Relaxed point defects in SbBiS3 (Pnma)

Each is one defect in a periodic cell, named by the atoms that it adds and removes. Nearby atoms may have rearranged, and its site needn't be the most stable one. Unless it was free, the lattice is the bulk crystal's, which may come from another functional.

One S vacancy (Bi12S35Sb12, charge +2), relaxed in r2SCAN+rVV10:
59
Lattice="0 0 11.1351 11.5012 0 0 0 11.7036 0" pbc="T T T"
Bi 7.485 2.932 0.286
Bi 7.538 6.826 0.285
Bi 7.482 10.719 0.277
S 1.389 6.813 0.729
S 1.416 10.813 0.746
S 1.442 2.787 0.809
S 5.169 2.92 1.45
S 5.189 6.825 1.433
S 5.163 10.726 1.443
Sb 11.418 0.956 1.488
S 8.212 0.973 2.133
Sb 0.36 4.834 2.075
S 8.224 4.873 2.13
Sb 0.36 8.791 2.054
S 8.223 8.78 2.124
S 2.469 4.827 3.441
S 2.467 8.832 3.428
Sb 6.186 0.998 3.618
Sb 6.173 4.897 3.568
Sb 6.175 8.791 3.569
S 11.014 6.83 4.136
S 11.031 2.902 4.187
S 11.025 10.774 4.188
S 7.207 2.955 4.932
S 7.2 6.846 4.915
S 7.209 10.739 4.926
Bi 1.934 6.834 5.161
Bi 1.778 3.049 5.505
Bi 1.77 10.619 5.494
Bi 9.719 0.988 5.823
Bi 9.697 4.881 5.82
Bi 9.689 8.798 5.818
S 4.309 0.948 6.146
S 4.33 4.852 6.204
S 4.329 8.752 6.203
S 0.611 4.871 6.994
S 0.601 8.81 6.998
S 0.539 0.987 7.071
Sb 5.334 2.883 7.533
Sb 5.331 10.723 7.533
Sb 5.35 6.806 7.57
S 9.094 2.956 7.721
S 9.195 6.839 7.69
S 9.094 10.725 7.715
S 3.259 2.919 8.959
S 3.279 6.82 8.984
S 3.259 10.721 8.962
Sb 11.172 3.021 9.067
Sb 11.179 10.655 9.066
Sb 11.174 6.837 9.3
S 6.29 0.969 9.66
S 6.279 4.868 9.672
S 6.279 8.775 9.675
S 10.081 1.006 10.411
S 10.102 4.91 10.498
S 10.108 8.784 10.495
Bi 3.938 0.968 10.8
Bi 3.954 4.885 10.831
Bi 3.949 8.755 10.836

One S vacancy (Bi12S35Sb12, charge -2), relaxed in r2SCAN+rVV10:
59
Lattice="0 0 11.1351 11.5012 0 0 0 11.7036 0" pbc="T T T"
Bi 7.534 2.917 0.195
Bi 7.526 6.852 0.238
Bi 7.532 10.753 0.209
S 1.454 2.883 0.749
S 1.458 6.786 0.722
S 1.426 10.716 0.771
S 5.193 6.851 1.433
S 5.232 2.922 1.458
S 5.225 10.772 1.474
Sb 0.432 4.838 2.03
S 8.215 0.986 2.131
S 8.239 4.897 2.119
Sb 0.405 8.769 2.089
S 8.22 8.793 2.139
Sb 0.424 0.937 2.15
Sb 6.152 1.014 3.472
S 2.48 4.856 3.481
Sb 6.21 4.906 3.532
S 2.486 8.769 3.476
Sb 6.16 8.785 3.527
S 2.543 0.969 3.557
S 10.834 10.726 4.061
S 11.01 2.914 4.198
S 10.958 6.82 4.167
S 7.166 2.955 4.899
S 7.213 6.849 4.931
S 7.014 10.769 4.94
Bi 1.834 6.832 5.325
Bi 1.947 2.923 5.418
Bi 1.918 10.751 5.388
Bi 9.741 0.954 5.805
Bi 9.712 8.78 5.828
Bi 9.702 4.847 5.877
S 4.328 4.97 6.221
S 4.325 8.51 6.206
S 0.584 0.958 7.02
S 0.532 8.765 7.048
Sb 4.664 10.913 6.959
S 0.548 4.874 7.053
Sb 5.027 2.767 7.187
Sb 5.486 6.772 7.57
S 9.076 2.911 7.73
S 9.085 6.82 7.734
S 9.067 10.729 7.711
S 3.215 2.928 8.969
S 3.379 6.826 9.015
S 3.129 10.743 8.998
Sb 11.148 6.846 9.141
Sb 11.127 2.936 9.165
Sb 11.111 10.736 9.157
S 6.333 0.979 9.686
S 6.321 4.852 9.725
S 6.316 8.834 9.685
S 10.088 0.988 10.506
S 10.114 4.885 10.496
S 10.101 8.795 10.498
Bi 3.975 0.988 10.763
Bi 3.964 4.858 10.83
Bi 3.987 8.809 10.815

One S vacancy (Bi12S35Sb12, charge -1, atomic moments summing to 0.5 μB), relaxed in r2SCAN+rVV10:
59
Lattice="0 0 11.1351 11.5012 0 0 0 11.7036 0" pbc="T T T"
Bi 7.538 2.914 0.188
Bi 7.534 6.848 0.236
Bi 7.546 10.747 0.193
S 1.452 2.893 0.732
S 1.449 6.79 0.707
S 1.431 10.708 0.747
S 5.226 2.914 1.433
S 5.201 6.827 1.43
S 5.236 10.757 1.441
Sb 0.404 4.85 2.002
Sb 0.436 0.925 2.112
S 8.226 0.979 2.108
S 8.23 4.876 2.111
Sb 0.4 8.764 2.07
S 8.217 8.797 2.117
S 2.529 0.972 3.542
Sb 6.17 0.98 3.458
S 2.447 4.871 3.472
Sb 6.204 4.891 3.536
S 2.471 8.776 3.468
Sb 6.163 8.782 3.526
S 10.936 10.735 4.128
S 10.983 2.921 4.193
S 10.943 6.827 4.174
S 7.168 2.926 4.902
S 7.197 6.849 4.908
S 7.079 10.754 4.916
Bi 1.808 6.851 5.317
Bi 1.819 2.962 5.354
Bi 1.915 10.749 5.391
Bi 9.706 8.784 5.845
Bi 9.715 0.94 5.859
Bi 9.68 4.864 5.887
S 4.351 4.926 6.233
S 4.303 8.576 6.192
S 0.576 0.959 7.028
S 0.535 4.883 7.039
S 0.531 8.772 7.046
Sb 4.84 10.868 7.073
Sb 5.135 2.83 7.335
Sb 5.438 6.809 7.596
S 9.069 2.909 7.74
S 9.071 6.831 7.735
S 9.054 10.727 7.736
S 3.232 2.927 8.972
S 3.336 6.82 9.007
S 3.162 10.726 8.986
Sb 11.128 2.94 9.172
Sb 11.136 6.853 9.154
Sb 11.122 10.742 9.154
S 6.317 0.977 9.667
S 6.309 4.855 9.694
S 6.308 8.805 9.681
S 10.1 0.993 10.507
S 10.102 4.889 10.494
S 10.101 8.794 10.496
Bi 3.97 0.972 10.779
Bi 3.966 4.872 10.849
Bi 3.972 8.803 10.81

One Bi vacancy (Bi11S36Sb12, charge -3), relaxed in r2SCAN+rVV10:
59
Lattice="0 0 11.1351 11.5012 0 0 0 11.7036 0" pbc="T T T"
Bi 7.451 2.856 0.134
Bi 7.454 10.797 0.142
Bi 7.551 6.829 0.343
S 1.423 2.964 0.701
S 1.408 6.803 0.692
S 1.419 10.644 0.705
S 5.253 2.96 1.5
S 5.247 6.834 1.499
S 5.256 10.719 1.494
Sb 0.44 0.954 2.005
Sb 0.345 4.852 1.998
Sb 0.341 8.757 1.996
S 8.241 0.982 2.06
S 8.288 4.884 2.107
S 8.27 8.791 2.102
S 2.409 4.878 3.446
S 2.407 8.759 3.442
S 2.473 0.969 3.456
Sb 6.206 0.991 3.487
Sb 6.198 4.848 3.459
Sb 6.185 8.834 3.467
S 10.956 10.745 4.15
S 10.959 2.911 4.154
S 10.956 6.828 4.197
S 7.22 2.914 4.881
S 7.234 6.857 4.913
S 7.213 10.779 4.879
Bi 1.812 2.928 5.322
Bi 1.845 6.819 5.334
Bi 1.808 10.714 5.317
Bi 9.649 4.904 5.821
Bi 9.646 8.756 5.816
Bi 9.644 0.983 5.86
S 4.306 4.888 6.186
S 4.305 8.75 6.194
S 4.275 0.956 6.271
S 0.53 0.975 7.003
S 0.53 4.867 6.988
S 0.526 8.786 6.987
Sb 5.282 6.804 7.498
Sb 5.237 2.85 7.734
S 9.089 2.947 7.724
S 9.084 6.836 7.715
S 9.091 10.725 7.72
Sb 5.225 10.751 7.71
S 3.28 6.829 9.03
S 3.209 2.887 9.062
Sb 11.177 2.953 9.126
Sb 11.159 6.846 9.138
Sb 11.176 10.74 9.123
S 3.211 10.76 9.061
S 6.409 0.991 9.578
S 6.263 4.862 9.677
S 6.267 8.792 9.688
S 10.109 4.913 10.446
S 10.105 8.788 10.447
S 10.192 0.999 10.474
Bi 3.908 4.725 10.823
Bi 3.91 8.925 10.825

One Sb vacancy (Bi12S36Sb11, charge -3), relaxed in r2SCAN+rVV10:
59
Lattice="0 0 11.1351 11.5012 0 0 0 11.7036 0" pbc="T T T"
Bi 7.507 6.825 0.234
Bi 7.578 2.933 0.287
Bi 7.572 10.72 0.292
S 1.563 10.432 0.44
S 1.581 3.192 0.461
S 1.412 6.808 0.66
S 5.186 2.938 1.428
S 5.183 10.717 1.426
S 5.217 6.831 1.483
Sb 0.439 4.803 1.867
Sb 0.431 8.823 1.857
S 8.167 0.979 2.162
S 8.191 4.877 2.155
S 8.193 8.788 2.156
S 2.39 0.981 3.421
S 2.436 4.89 3.44
S 2.43 8.769 3.422
Sb 6.088 1.003 3.583
Sb 6.122 4.918 3.559
Sb 6.123 8.784 3.561
S 10.927 2.937 4.175
S 10.909 6.839 4.192
S 10.925 10.73 4.169
S 7.159 2.943 4.895
S 7.159 6.853 4.899
S 7.153 10.765 4.901
Bi 1.837 2.828 5.168
Bi 1.833 10.832 5.157
Bi 1.737 6.832 5.307
Bi 9.763 0.982 5.83
Bi 9.725 4.833 5.822
Bi 9.717 8.848 5.83
S 4.414 0.954 6.293
S 4.364 4.832 6.261
S 4.37 8.768 6.255
S 0.59 0.976 7.005
S 0.503 4.938 7.085
S 0.497 8.737 7.095
Sb 5.45 2.918 7.58
Sb 5.342 6.797 7.639
Sb 5.456 10.68 7.57
S 9.06 2.906 7.73
S 8.997 6.84 7.723
S 9.061 10.773 7.739
S 3.361 2.916 8.982
S 3.223 6.824 8.958
Sb 11.075 6.845 9.016
S 3.367 10.733 8.978
Sb 11.099 2.92 9.223
Sb 11.112 10.763 9.219
S 6.282 0.978 9.749
S 6.309 4.893 9.708
S 6.309 8.761 9.699
S 10.033 4.833 10.503
S 10.041 8.85 10.5
S 10.143 0.99 10.605
Bi 3.919 0.975 10.902
Bi 3.818 4.823 10.868
Bi 3.822 8.826 10.858

One Sb vacancy (Bi12S36Sb11, charge -2, atomic moments summing to 0.7 μB), relaxed in r2SCAN+rVV10:
59
Lattice="0 0 11.1351 11.5012 0 0 0 11.7036 0" pbc="T T T"
Bi 7.501 6.823 0.242
Bi 7.565 2.932 0.294
Bi 7.558 10.721 0.297
S 1.554 3.195 0.437
S 1.539 10.467 0.424
S 1.396 6.825 0.656
S 5.18 2.937 1.434
S 5.177 10.714 1.436
S 5.212 6.833 1.487
Sb 0.427 4.82 1.863
Sb 0.424 8.842 1.859
S 8.18 0.979 2.158
S 8.198 4.876 2.152
S 8.199 8.784 2.151
S 2.445 0.994 3.435
S 2.439 4.88 3.422
S 2.44 8.789 3.407
Sb 6.097 1.003 3.578
Sb 6.134 4.923 3.562
Sb 6.137 8.782 3.563
S 10.929 2.931 4.179
S 10.911 6.841 4.192
S 10.927 10.741 4.177
S 7.163 2.937 4.895
S 7.169 6.852 4.904
S 7.162 10.768 4.898
Bi 1.832 2.846 5.181
Bi 1.836 10.83 5.162
Bi 1.746 6.838 5.286
Bi 9.747 0.986 5.83
Bi 9.722 4.837 5.828
Bi 9.715 8.844 5.835
S 4.366 8.762 6.249
S 4.412 0.944 6.282
S 4.363 4.827 6.256
S 0.577 0.974 7.022
S 0.509 4.941 7.091
S 0.503 8.737 7.108
Sb 5.442 2.911 7.571
Sb 5.34 6.794 7.634
Sb 5.443 10.676 7.567
S 9.064 2.913 7.736
S 8.998 6.836 7.73
S 9.05 10.766 7.743
S 3.357 2.917 8.982
S 3.224 6.822 8.961
Sb 11.08 6.835 9.012
S 3.36 10.733 8.976
Sb 11.092 2.903 9.235
Sb 11.086 10.739 9.227
S 6.28 0.973 9.738
S 6.31 4.889 9.698
S 6.302 8.762 9.696
S 10.042 4.815 10.512
S 10.036 8.844 10.512
S 10.169 0.969 10.62
Bi 3.835 8.822 10.849
Bi 3.924 0.975 10.898
Bi 3.838 4.831 10.857

One interstitial S atom (Bi12S37Sb12, charge -2), relaxed in r2SCAN+rVV10:
61
Lattice="0 0 11.1351 11.5012 0 0 0 11.7036 0" pbc="T T T"
Bi 7.484 10.752 0.35
Bi 7.493 6.914 0.353
S 1.435 2.929 0.595
S 1.389 6.841 0.639
S 1.387 10.729 0.65
S 5.204 2.968 1.134
S 5.122 6.888 1.367
S 5.119 10.73 1.373
S 8.149 4.839 1.939
Sb 0.352 1.011 1.962
S 8.128 1.099 1.966
Sb 0.373 4.864 1.965
Sb 0.319 8.789 1.962
S 8.21 8.814 2.239
S 2.438 1.003 3.322
S 2.456 4.9 3.327
Sb 6.073 4.793 3.423
S 2.406 8.796 3.354
Sb 6.051 1.154 3.458
S 10.979 2.957 4.054
S 10.967 6.823 4.074
Sb 6.294 8.799 4.1
S 10.969 10.782 4.064
S 7.186 2.982 4.761
S 7.186 6.419 4.807
S 7.16 11.201 4.827
Bi 1.895 2.94 5.233
Bi 1.824 6.843 5.226
Bi 1.82 10.751 5.22
Bi 9.744 1.016 5.799
Bi 9.75 4.904 5.806
Bi 9.805 8.816 5.923
S 4.241 1.111 6.039
S 4.243 4.833 6.088
S 4.092 8.797 6.194
S 7.135 8.812 6.456
S 0.62 1.021 6.926
S 0.618 4.886 6.94
S 0.72 8.807 7.024
Sb 5.281 2.954 7.385
Sb 5.371 6.887 7.511
Sb 5.342 10.677 7.468
S 9.086 2.957 7.678
S 9.218 6.826 7.701
S 9.223 10.81 7.696
S 3.286 2.952 8.893
S 3.223 6.874 8.903
S 3.213 10.773 8.918
Sb 11.171 2.978 9.096
Sb 11.269 6.864 9.131
Sb 11.273 10.797 9.132
S 6.158 8.824 9.538
S 6.298 0.902 9.592
S 6.289 5.015 9.559
S 10.137 1.039 10.41
S 10.136 4.923 10.41
S 10.155 8.837 10.377
Bi 3.944 4.943 10.742
Bi 3.937 0.977 10.756
Bi 3.851 8.819 10.766
Bi 7.534 2.965 11.122

One interstitial S atom (Bi12S37Sb12, charge -1, atomic moments summing to 0.7 μB), relaxed in r2SCAN+rVV10:
61
Lattice="0 0 11.1351 11.5012 0 0 0 11.7036 0" pbc="T T T"
Bi 7.549 2.981 0.023
Bi 7.49 6.902 0.312
Bi 7.504 10.774 0.304
S 1.436 2.919 0.588
S 1.395 6.827 0.639
S 1.398 10.716 0.633
S 5.213 2.998 1.189
S 5.129 6.9 1.374
S 5.147 10.751 1.376
Sb 0.385 0.991 1.965
S 8.143 1.121 1.955
Sb 0.386 4.859 1.964
S 8.142 4.867 1.972
Sb 0.341 8.782 1.972
S 8.209 8.842 2.188
S 2.463 0.992 3.338
S 2.465 4.876 3.342
Sb 6.073 1.171 3.439
S 2.427 8.786 3.355
Sb 6.066 4.831 3.458
Sb 6.286 8.899 3.921
S 10.998 2.935 4.064
S 10.996 6.805 4.062
S 10.989 10.775 4.058
S 7.27 6.544 4.745
S 7.232 11.184 4.739
S 7.177 3.003 4.77
Bi 1.87 2.932 5.238
Bi 1.84 6.833 5.233
Bi 1.839 10.73 5.234
Bi 9.754 0.999 5.801
Bi 9.754 4.89 5.803
Bi 9.851 8.793 5.874
S 4.306 1.031 6.118
S 4.288 4.859 6.119
S 4.068 8.82 6.218
S 7.128 8.767 6.286
S 0.614 0.996 6.944
S 0.618 4.882 6.938
S 0.725 8.791 7.033
Sb 5.313 2.942 7.443
Sb 5.265 10.664 7.537
Sb 5.27 6.87 7.579
S 9.075 2.949 7.664
S 9.187 6.818 7.67
S 9.171 10.767 7.664
S 3.285 2.966 8.906
S 3.184 6.88 8.948
S 3.205 10.786 8.951
Sb 11.152 2.964 9.091
Sb 11.218 6.856 9.124
Sb 11.211 10.772 9.114
S 6.275 0.939 9.581
S 6.251 5.023 9.567
S 6.158 8.828 9.562
S 10.11 1.026 10.401
S 10.112 4.91 10.413
S 10.118 8.817 10.387
Bi 3.925 1.01 10.779
Bi 3.915 4.944 10.782
Bi 3.868 8.825 10.842

One interstitial Bi atom (Bi13S36Sb12, charge +5), loosely relaxed in r2SCAN+rVV10:
61
Lattice="0 0 11.1351 11.5012 0 0 0 11.7036 0" pbc="T T T"
Bi 7.518 2.924 0.183
Bi 7.523 6.793 0.238
Bi 7.528 10.683 0.209
S 1.257 6.714 0.529
S 1.436 3.083 0.819
S 1.41 10.605 0.777
S 5.164 2.878 1.328
S 5.162 6.802 1.373
S 5.115 10.681 1.4
Sb 0.213 8.627 1.847
S 8.202 0.942 2.073
S 8.155 4.84 2.079
Sb 0.17 4.976 2.086
S 8.22 8.749 2.075
Sb 11.242 0.985 2.315
S 2.164 1.933 2.381
Bi 2.721 10.815 3.017
S 2.48 8.306 3.108
S 2.286 5.023 3.478
Sb 6.192 8.746 3.509
Sb 6.2 0.984 3.587
Sb 6.126 4.852 3.551
S 10.848 2.867 4.11
S 0.079 10.92 4.075
S 10.872 6.894 4.252
S 7.174 2.914 4.917
S 7.146 6.797 4.891
S 7.222 10.736 4.89
Bi 1.747 3.115 5.24
Bi 1.73 6.868 5.398
Bi 9.573 4.965 5.87
Bi 9.639 0.969 5.982
Bi 9.593 8.738 5.956
S 4.314 0.892 6.076
S 4.267 4.81 6.146
S 4.33 8.783 6.12
Bi 2.106 10.754 6.474
S 0.538 4.802 6.92
S 0.493 1.06 7.19
S 0.456 8.772 7.157
Sb 5.491 10.679 7.436
Sb 5.279 2.916 7.498
Sb 5.289 6.768 7.547
S 9.036 2.909 7.71
S 9.037 6.847 7.722
S 8.979 10.728 7.813
S 3.291 10.69 8.844
S 3.202 2.899 8.918
S 3.201 6.792 8.916
Sb 11.079 2.908 9.153
Sb 11.026 10.778 9.199
Sb 11.182 6.784 9.303
S 6.282 0.914 9.623
S 6.272 4.852 9.551
S 6.245 8.757 9.615
S 10.034 1.007 10.508
S 10.02 4.859 10.491
S 10.092 8.752 10.542
Bi 3.97 1.027 10.736
Bi 3.942 4.831 10.763
Bi 3.936 8.631 10.819

One interstitial Bi atom (Bi13S36Sb12, charge +3), loosely relaxed in r2SCAN+rVV10:
61
Lattice="0 0 11.1351 11.5012 0 0 0 11.7036 0" pbc="T T T"
Bi 7.152 10.732 0.119
Bi 7.525 2.957 0.239
Bi 7.539 6.831 0.249
S 1.459 2.95 0.674
S 1.471 6.73 0.674
S 1.42 10.758 0.741
Bi 10.265 10.822 1.231
S 5.186 2.928 1.382
S 5.194 6.853 1.393
S 4.961 10.74 1.416
S 8.147 0.991 2.075
Sb 0.391 4.864 2.093
S 8.231 4.89 2.076
S 8.161 8.816 2.075
Sb 0.659 1.246 2.241
Sb 0.615 8.481 2.209
S 2.496 4.843 3.472
Sb 6.165 4.921 3.507
S 2.621 8.711 3.539
S 2.639 1.005 3.58
Sb 6.137 1.026 3.615
Sb 6.131 8.816 3.577
S 11.104 2.923 4.137
S 11.111 6.798 4.098
S 11.023 10.684 4.184
S 7.203 2.974 4.882
S 7.189 6.866 4.863
S 7.195 10.769 4.878
Bi 1.942 2.951 5.423
Bi 1.946 6.757 5.362
Bi 1.869 10.689 5.442
Bi 9.691 0.957 5.748
Bi 9.677 8.755 5.754
Bi 9.637 4.856 5.95
S 4.369 0.971 6.19
S 4.371 4.864 6.158
S 4.36 8.773 6.175
S 0.539 0.961 6.962
S 0.524 8.743 6.972
S 0.509 4.885 7.095
Sb 5.347 6.802 7.54
Sb 5.357 10.716 7.547
Sb 5.366 2.928 7.557
S 9.067 10.706 7.554
S 9.078 2.897 7.7
S 9.073 6.838 7.719
S 3.252 2.977 8.907
S 3.25 6.796 8.912
S 3.239 10.734 8.91
Sb 11.164 10.717 8.878
Sb 11.157 2.969 9.124
Sb 11.168 6.78 9.101
S 6.191 1.011 9.616
S 6.305 4.896 9.637
S 6.189 8.755 9.632
S 9.949 0.873 10.285
S 10.007 8.903 10.352
S 10.142 4.874 10.45
Bi 3.819 1.024 10.76
Bi 3.983 4.888 10.837
Bi 3.817 8.753 10.763

One interstitial Bi atom (Bi13S36Sb12, charge +2, atomic moments summing to 0.7 μB), loosely relaxed in r2SCAN+rVV10:
61
Lattice="0 0 11.1351 11.5012 0 0 0 11.7036 0" pbc="T T T"
Bi 7.155 10.765 0.089
Bi 7.531 6.797 0.211
Bi 7.538 2.948 0.257
S 1.473 2.943 0.644
S 1.482 6.736 0.663
S 1.399 10.822 0.66
Bi 10.08 10.546 1.311
S 5.188 2.913 1.392
S 5.189 6.844 1.376
S 4.946 10.746 1.418
Sb 0.404 4.834 2.05
S 8.14 0.963 2.091
Sb 0.634 1.107 2.104
S 8.229 4.889 2.084
S 8.107 8.766 2.08
Sb 0.639 8.49 2.255
S 2.593 0.999 3.533
S 2.491 4.864 3.451
Sb 6.154 4.916 3.507
S 2.662 8.78 3.55
Sb 6.118 1.022 3.591
Sb 6.094 8.824 3.658
S 11.047 2.957 4.145
S 11.113 6.845 4.085
S 11.06 10.706 4.212
S 7.178 2.969 4.87
S 7.193 6.865 4.871
S 7.196 10.765 4.887
Bi 1.889 2.975 5.351
Bi 1.932 6.779 5.391
Bi 1.895 10.732 5.446
Bi 9.713 0.99 5.771
Bi 9.73 8.774 5.821
Bi 9.689 4.86 5.879
S 4.363 0.956 6.191
S 4.368 4.879 6.157
S 4.397 8.749 6.186
S 0.545 0.989 6.992
S 0.549 4.922 7.018
S 0.577 8.763 7.004
Sb 5.346 2.919 7.543
Sb 5.387 6.789 7.54
Sb 5.373 10.728 7.55
S 9.071 10.744 7.597
S 9.086 2.948 7.669
S 9.099 6.833 7.719
S 3.251 2.969 8.903
S 3.283 6.791 8.915
S 3.257 10.719 8.912
Sb 11.148 10.798 8.963
Sb 11.14 2.954 9.13
Sb 11.172 6.768 9.117
S 6.195 1.033 9.604
S 6.203 8.744 9.634
S 6.317 4.861 9.654
S 10.016 0.977 10.344
S 9.991 8.858 10.319
S 10.119 4.888 10.47
Bi 3.803 0.993 10.77
Bi 3.971 4.878 10.836
Bi 3.837 8.742 10.786

One interstitial Sb atom (Bi12S36Sb13, charge +5), loosely relaxed in r2SCAN+rVV10:
61
Lattice="0 0 11.1351 11.5012 0 0 0 11.7036 0" pbc="T T T"
Bi 7.51 2.941 0.266
Bi 7.511 6.814 0.258
S 1.344 10.645 0.616
S 1.291 2.927 0.736
S 1.311 6.78 0.737
S 5.165 2.91 1.41
S 5.164 6.845 1.397
S 5.148 10.734 1.48
S 8.195 0.902 2.038
S 8.193 8.854 2.037
Sb 0.072 1.168 2.079
Sb 0.333 4.863 2.114
S 8.217 4.879 2.1
Sb 0.11 8.552 2.083
Sb 2.983 10.713 2.296
S 2.376 1.016 3.369
S 2.393 8.714 3.415
S 2.43 4.872 3.535
Sb 6.142 4.888 3.462
Sb 6.222 1.018 3.612
Sb 6.226 8.768 3.612
S 11.081 2.824 4.162
S 11.065 6.905 4.186
S 11.001 10.731 4.26
S 7.242 2.961 4.88
S 7.234 6.827 4.882
S 7.234 10.745 4.937
Bi 1.881 3.055 5.529
Bi 1.869 6.694 5.519
Bi 1.68 10.731 5.743
Bi 9.654 0.974 5.839
Bi 9.66 8.798 5.84
Bi 9.586 4.886 5.957
S 4.384 0.982 6.126
S 4.379 8.73 6.137
S 4.365 4.855 6.164
S 0.588 4.869 7.015
S 0.521 1.001 7.093
S 0.517 8.772 7.103
Sb 5.418 10.716 7.431
Sb 5.426 2.905 7.489
Sb 5.436 6.811 7.466
S 9.096 2.951 7.741
S 9.108 6.824 7.743
S 9.064 10.745 7.749
S 3.272 10.733 8.804
S 3.29 2.969 8.87
S 3.305 6.784 8.869
Sb 11.171 10.764 9.025
Sb 11.115 2.988 9.295
Sb 11.13 6.812 9.299
S 6.32 0.924 9.633
S 6.35 8.825 9.625
S 6.291 4.87 9.658
S 10.123 0.969 10.527
S 10.034 4.906 10.541
Bi 3.943 8.695 10.544
S 10.155 8.851 10.527
Bi 3.921 1.059 10.555
Bi 4.007 4.879 10.87
Bi 7.915 10.726 11.132

One interstitial Sb atom (Bi12S36Sb13, charge +3), relaxed in r2SCAN+rVV10:
61
Lattice="0 0 11.1351 11.5012 0 0 0 11.7036 0" pbc="T T T"
Bi 7.21 10.728 0.246
Bi 7.515 2.946 0.276
Bi 7.526 6.832 0.284
S 1.403 2.925 0.697
S 1.435 6.758 0.682
S 1.407 10.725 0.708
Sb 10.442 10.814 0.877
S 5.176 2.928 1.414
S 5.184 6.842 1.42
S 4.979 10.737 1.485
Sb 0.365 4.872 2.022
S 8.151 0.993 2.103
S 8.238 4.887 2.1
S 8.158 8.792 2.108
Sb 0.512 1.256 2.309
Sb 0.515 8.494 2.251
S 2.487 4.848 3.435
S 2.589 0.999 3.531
S 2.586 8.72 3.506
Sb 6.137 1.031 3.606
Sb 6.184 4.914 3.554
Sb 6.128 8.798 3.585
S 11.098 2.934 4.139
S 11.107 6.799 4.114
S 11.046 10.699 4.163
S 7.208 2.974 4.917
S 7.193 6.854 4.908
S 7.172 10.765 4.886
Bi 1.977 6.754 5.318
Bi 1.987 2.955 5.371
Bi 1.884 10.7 5.397
Bi 9.67 0.96 5.716
Bi 9.67 8.761 5.709
Bi 9.61 4.872 5.992
S 4.345 0.981 6.215
S 4.354 4.857 6.188
S 4.344 8.759 6.206
S 0.531 0.972 6.936
S 0.524 8.75 6.949
S 0.516 4.885 7.09
S 9.077 10.71 7.519
Sb 5.352 2.918 7.594
Sb 5.336 6.806 7.58
Sb 5.333 10.714 7.577
S 9.096 2.888 7.715
S 9.089 6.866 7.732
Sb 11.24 10.718 8.707
S 3.231 10.733 8.948
S 3.241 2.963 8.951
S 3.24 6.799 8.952
Sb 11.212 2.99 9.1
Sb 11.221 6.762 9.073
S 6.204 0.989 9.656
S 6.278 4.89 9.663
S 6.207 8.773 9.656
S 9.976 0.854 10.227
S 10.023 8.941 10.303
S 10.165 4.883 10.428
Bi 3.843 1.024 10.798
Bi 3.847 8.747 10.79
Bi 3.969 4.884 10.872

One interstitial Sb atom (Bi12S36Sb13, charge +2, atomic moments summing to 0.6 μB), loosely relaxed in r2SCAN+rVV10:
61
Lattice="0 0 11.1351 11.5012 0 0 0 11.7036 0" pbc="T T T"
Bi 7.515 6.813 0.222
Bi 7.232 10.8 0.197
Bi 7.536 2.949 0.282
S 1.451 2.929 0.644
S 1.46 6.727 0.661
S 1.336 10.818 0.652
Sb 10.248 10.244 1.168
S 5.178 2.936 1.406
S 5.18 6.843 1.381
S 4.975 10.76 1.446
Sb 0.398 4.814 2.014
S 8.141 0.977 2.102
Sb 0.5 1.084 2.066
S 8.228 4.9 2.094
S 8.113 8.772 2.076
Sb 0.671 8.422 2.347
S 2.482 4.872 3.442
S 2.515 0.993 3.48
Sb 6.161 4.933 3.526
Sb 6.107 1.043 3.557
S 2.736 8.769 3.585
Sb 6.092 8.83 3.688
S 11.116 6.836 4.119
S 11.018 2.978 4.16
S 11.06 10.684 4.18
S 7.171 2.981 4.874
S 7.213 6.872 4.886
S 7.18 10.785 4.883
Bi 1.893 2.96 5.282
Bi 1.955 6.778 5.432
Bi 1.887 10.748 5.412
Bi 9.689 1.001 5.742
Bi 9.732 8.788 5.818
Bi 9.664 4.857 5.883
S 4.339 0.961 6.194
S 4.365 4.891 6.176
S 4.418 8.755 6.207
S 0.526 0.985 6.967
S 0.535 4.933 7.032
S 0.579 8.77 7.004
Sb 5.335 2.921 7.55
Sb 5.407 6.794 7.571
Sb 5.367 10.747 7.567
S 9.069 10.767 7.585
S 9.081 2.937 7.661
S 9.099 6.849 7.736
S 3.244 2.963 8.916
S 3.29 6.814 8.925
S 3.251 10.732 8.93
Sb 11.166 10.871 8.913
Sb 11.136 2.942 9.144
Sb 11.208 6.716 9.054
S 6.202 1.029 9.634
S 6.297 4.866 9.65
S 6.218 8.776 9.655
S 9.963 8.882 10.253
S 10.04 0.994 10.36
S 10.123 4.875 10.452
Bi 3.828 1.01 10.785
Bi 3.959 4.885 10.833
Bi 3.867 8.762 10.795

S in place of one Bi atom (Bi11S37Sb12, charge +1), relaxed in r2SCAN+rVV10:
60
Lattice="0 0 11.1351 11.5012 0 0 0 11.7036 0" pbc="T T T"
Bi 7.554 6.83 0.205
Bi 7.57 2.976 0.445
Bi 7.563 10.689 0.445
S 1.443 2.94 0.639
S 1.436 10.665 0.642
S 1.421 6.799 0.653
S 5.161 6.823 1.41
S 5.218 2.934 1.528
S 5.209 10.742 1.504
Sb 0.364 4.84 1.934
Sb 0.359 8.774 1.936
Sb 0.452 0.963 1.958
S 8.172 4.925 2.205
S 8.176 8.737 2.204
S 8.203 0.971 2.252
S 2.458 0.967 3.434
S 2.401 4.878 3.437
S 2.397 8.764 3.434
Sb 6.006 0.988 3.474
Sb 6.063 4.912 3.561
Sb 6.074 8.754 3.568
S 10.913 2.92 4.124
S 10.915 10.73 4.124
S 10.903 6.83 4.173
S 7.1 2.961 4.892
S 7.099 10.721 4.898
S 7.106 6.846 4.951
Bi 1.747 2.936 5.265
Bi 1.735 6.824 5.283
Bi 1.75 10.714 5.262
Bi 9.711 0.979 5.83
Bi 9.665 4.9 5.85
Bi 9.666 8.765 5.854
S 4.41 0.935 6.14
S 4.247 4.768 6.384
S 4.263 8.821 6.376
S 0.519 0.975 7.022
S 0.509 4.867 7.014
S 0.511 8.785 7.024
Sb 5.626 10.7 7.25
Sb 5.61 2.898 7.253
S 9.017 2.922 7.707
Sb 5.331 6.814 7.734
S 9.02 6.833 7.727
S 9.015 10.745 7.712
S 3.539 2.623 9.011
S 3.532 11.024 9.022
S 3.272 6.822 9.101
Sb 11.094 6.839 9.136
Sb 11.052 2.927 9.158
Sb 11.055 10.757 9.158
S 6.316 0.974 9.676
S 6.31 4.865 9.747
S 6.301 8.778 9.725
S 4.284 0.965 10.077
S 10.007 0.998 10.488
S 10.039 4.904 10.495
S 10.043 8.782 10.492
Bi 3.99 4.819 10.973
Bi 3.991 8.842 10.975
